Relaxed structures from a DFT study of W at the (11-24)[1-100] symmetric tilt grain boundary in hcp Ru

They can include metastable forms and reference structures, such as a clean host or a free molecule. Learned potentials proposed many of the starting structures, and made any amorphous part.

A slab (Ru119W, net moment 7.4 μB), relaxed in r2SCAN with the first 20 atoms held:
120
Lattice="4.6836 -6.8859 0 4.6836 6.8859 0 0 0 37.31" pbc="T T F"
Ru 4.282 -0.715 16.455
Ru 2.748 2.728 16.455
Ru 7.431 2.728 16.455
Ru 4.282 6.171 16.455
Ru 5.079 -5.176 17.073
Ru 1.951 -1.733 17.073
Ru 6.635 -1.733 17.073
Ru 5.079 1.71 17.073
Ru 4.288 -2.728 18.237
Ru 2.741 0.715 18.237
Ru 7.425 0.715 18.237
Ru 4.289 4.158 18.237
Ru 5.077 -5.18 19.399
Ru 1.953 -1.737 19.399
Ru 6.638 -1.737 19.399
Ru 5.076 1.706 19.399
Ru 4.279 -0.718 20.015
Ru 2.751 2.725 20.015
Ru 7.434 2.725 20.015
Ru 4.279 6.168 20.015
Ru 4.287 -1.723 6.493
Ru 2.744 1.72 6.493
Ru 7.427 1.72 6.493
Ru 4.287 5.163 6.493
Ru 5.059 -6.206 7.266
Ru 1.97 -2.763 7.266
Ru 6.654 -2.763 7.265
Ru 5.059 0.68 7.266
Ru 4.314 -3.807 7.983
Ru 2.715 -0.365 7.982
Ru 7.399 -0.365 7.982
Ru 4.314 3.079 7.983
Ru 5.087 -1.439 8.863
Ru 1.944 2.004 8.863
Ru 6.628 2.005 8.863
Ru 5.087 5.447 8.863
Ru 4.294 -5.95 9.701
Ru 2.736 -2.508 9.701
Ru 7.42 -2.508 9.701
Ru 4.294 0.935 9.701
Ru 5.073 -3.574 10.541
Ru 1.957 -0.13 10.541
Ru 6.641 -0.13 10.541
Ru 5.073 3.312 10.542
Ru 4.295 -1.192 11.364
Ru 2.735 2.251 11.364
Ru 7.418 2.251 11.364
Ru 4.295 5.694 11.364
Ru 5.087 -5.692 12.215
Ru 1.944 -2.248 12.215
Ru 6.628 -2.248 12.215
Ru 5.086 1.194 12.214
Ru 4.302 -3.312 13.053
Ru 2.728 0.131 13.053
Ru 7.412 0.131 13.053
Ru 4.302 3.574 13.053
Ru 5.075 -0.923 13.898
Ru 1.955 2.52 13.898
Ru 6.639 2.52 13.898
Ru 5.075 5.963 13.898
Ru 4.259 -5.429 14.676
Ru 2.771 -1.986 14.677
Ru 7.454 -1.987 14.677
Ru 4.259 1.457 14.676
Ru 5.048 -3.057 15.612
Ru 1.982 0.387 15.612
Ru 6.665 0.386 15.612
Ru 5.048 3.83 15.612
Ru 5.047 -3.054 20.854
Ru 1.984 0.389 20.855
Ru 6.667 0.388 20.852
Ru 5.045 3.832 20.855
Ru 4.259 -5.436 21.796
Ru 2.771 -1.998 21.799
Ru 7.455 -1.995 21.796
Ru 4.256 1.45 21.795
Ru 5.074 -0.931 22.577
Ru 1.956 2.51 22.575
Ru 6.639 2.509 22.578
Ru 5.075 5.954 22.579
Ru 4.303 -3.316 23.43
Ru 2.727 0.127 23.429
Ru 7.415 0.125 23.421
Ru 4.304 3.568 23.431
Ru 5.083 -5.683 24.236
Ru 1.946 -2.243 24.245
Ru 6.63 -2.239 24.244
Ru 5.08 1.206 24.241
Ru 4.297 -1.198 25.112
Ru 2.733 2.238 25.11
Ru 7.421 2.237 25.118
Ru 4.292 5.691 25.116
Ru 5.075 -3.573 25.941
Ru 1.949 -0.138 25.941
Ru 6.63 -0.128 25.931
Ru 5.071 3.309 25.937
Ru 4.305 -5.954 26.774
Ru 2.737 -2.513 26.768
Ru 7.419 -2.518 26.777
Ru 4.301 0.929 26.772
Ru 5.074 -1.448 27.614
Ru 1.95 2.002 27.611
Ru 6.626 2.015 27.609
Ru 5.084 5.431 27.608
Ru 4.288 -3.84 28.462
Ru 2.742 -0.391 28.46
W 7.424 -0.388 28.488
Ru 4.285 3.054 28.463
Ru 5.079 -6.185 29.316
Ru 6.633 -2.759 29.34
Ru 1.962 -2.748 29.325
Ru 5.036 0.679 29.321
Ru 4.307 -1.718 30.051
Ru 2.718 1.738 30.076
Ru 7.407 1.761 30.089
Ru 4.318 5.173 30.079
Ru 5.058 -4.144 30.839
Ru 1.967 -0.655 30.833
Ru 6.641 -0.643 30.835
Ru 5.086 2.743 30.823

A slab (Ru119W, net moment 6 μB), relaxed in r2SCAN with the first 20 atoms held:
120
Lattice="4.6836 -6.8859 0 4.6836 6.8859 0 0 0 37.31" pbc="T T F"
Ru 4.282 -0.715 16.455
Ru 2.748 2.728 16.455
Ru 7.431 2.728 16.455
Ru 4.282 6.171 16.455
Ru 5.079 -5.176 17.073
Ru 1.951 -1.733 17.073
Ru 6.635 -1.733 17.073
Ru 5.079 1.71 17.073
Ru 4.288 -2.728 18.237
Ru 2.741 0.715 18.237
Ru 7.425 0.715 18.237
Ru 4.289 4.158 18.237
Ru 5.077 -5.18 19.399
Ru 1.953 -1.737 19.399
Ru 6.638 -1.737 19.399
Ru 5.076 1.706 19.399
Ru 4.279 -0.718 20.015
Ru 2.751 2.725 20.015
Ru 7.434 2.725 20.015
Ru 4.279 6.168 20.015
Ru 4.326 -1.624 6.483
Ru 2.82 1.677 6.451
Ru 7.365 1.695 6.453
Ru 4.306 5.181 6.486
W 5.087 0.726 7.184
Ru 5.038 -6.209 7.276
Ru 1.953 -2.793 7.26
Ru 6.664 -2.756 7.264
Ru 4.301 -3.793 7.987
Ru 2.663 -0.379 7.971
Ru 7.414 -0.378 8.008
Ru 4.3 3.096 7.995
Ru 1.959 2.001 8.829
Ru 5.107 -1.465 8.877
Ru 6.644 2.015 8.875
Ru 5.097 5.459 8.871
Ru 4.298 -5.938 9.705
Ru 2.737 -2.495 9.696
Ru 7.415 -2.509 9.711
Ru 4.292 0.917 9.669
Ru 5.077 -3.575 10.533
Ru 1.963 -0.127 10.538
Ru 6.642 -0.131 10.537
Ru 5.074 3.302 10.538
Ru 4.298 -1.186 11.363
Ru 2.732 2.259 11.366
Ru 7.416 2.251 11.378
Ru 4.297 5.697 11.364
Ru 5.091 -5.688 12.214
Ru 1.949 -2.243 12.211
Ru 6.63 -2.249 12.214
Ru 5.089 1.2 12.22
Ru 4.304 3.57 13.048
Ru 4.304 -3.311 13.054
Ru 2.728 0.136 13.05
Ru 7.413 0.131 13.05
Ru 5.076 -0.922 13.899
Ru 1.956 2.523 13.901
Ru 6.639 2.52 13.895
Ru 5.075 5.957 13.891
Ru 4.263 -5.428 14.677
Ru 2.77 -1.987 14.675
Ru 7.456 -1.986 14.675
Ru 4.26 1.457 14.679
Ru 5.048 -3.056 15.61
Ru 1.981 0.387 15.611
Ru 6.667 0.387 15.611
Ru 5.047 3.83 15.611
Ru 5.046 -3.054 20.855
Ru 1.984 0.388 20.855
Ru 6.667 0.389 20.855
Ru 5.046 3.832 20.855
Ru 4.259 -5.437 21.796
Ru 2.771 -1.994 21.796
Ru 7.455 -1.994 21.796
Ru 4.259 1.449 21.796
Ru 5.075 -0.932 22.577
Ru 1.956 2.511 22.577
Ru 6.639 2.512 22.577
Ru 5.075 5.954 22.577
Ru 4.304 -3.317 23.426
Ru 2.726 0.126 23.426
Ru 7.41 0.126 23.426
Ru 4.304 3.569 23.427
Ru 5.084 -5.683 24.243
Ru 1.946 -2.24 24.243
Ru 6.63 -2.24 24.243
Ru 5.084 1.203 24.243
Ru 4.295 -1.198 25.111
Ru 2.736 2.245 25.111
Ru 7.42 2.245 25.111
Ru 4.295 5.688 25.111
Ru 5.077 -3.579 25.938
Ru 1.952 -0.136 25.938
Ru 6.636 -0.136 25.939
Ru 5.077 3.307 25.938
Ru 4.3 -5.955 26.77
Ru 2.729 -2.512 26.77
Ru 7.413 -2.512 26.77
Ru 4.3 0.931 26.77
Ru 5.08 -1.442 27.603
Ru 1.95 2.002 27.603
Ru 6.634 2.002 27.603
Ru 5.08 5.444 27.603
Ru 4.288 -3.831 28.452
Ru 2.743 -0.389 28.452
Ru 7.426 -0.389 28.452
Ru 4.287 3.055 28.452
Ru 5.058 -6.191 29.32
Ru 1.971 -2.748 29.319
Ru 6.654 -2.748 29.319
Ru 5.058 0.695 29.32
Ru 4.313 -1.701 30.047
Ru 2.717 1.742 30.047
Ru 7.4 1.742 30.047
Ru 4.313 5.185 30.047
Ru 5.083 -4.108 30.817
Ru 1.948 -0.663 30.817
Ru 6.632 -0.664 30.817
Ru 5.083 2.778 30.817
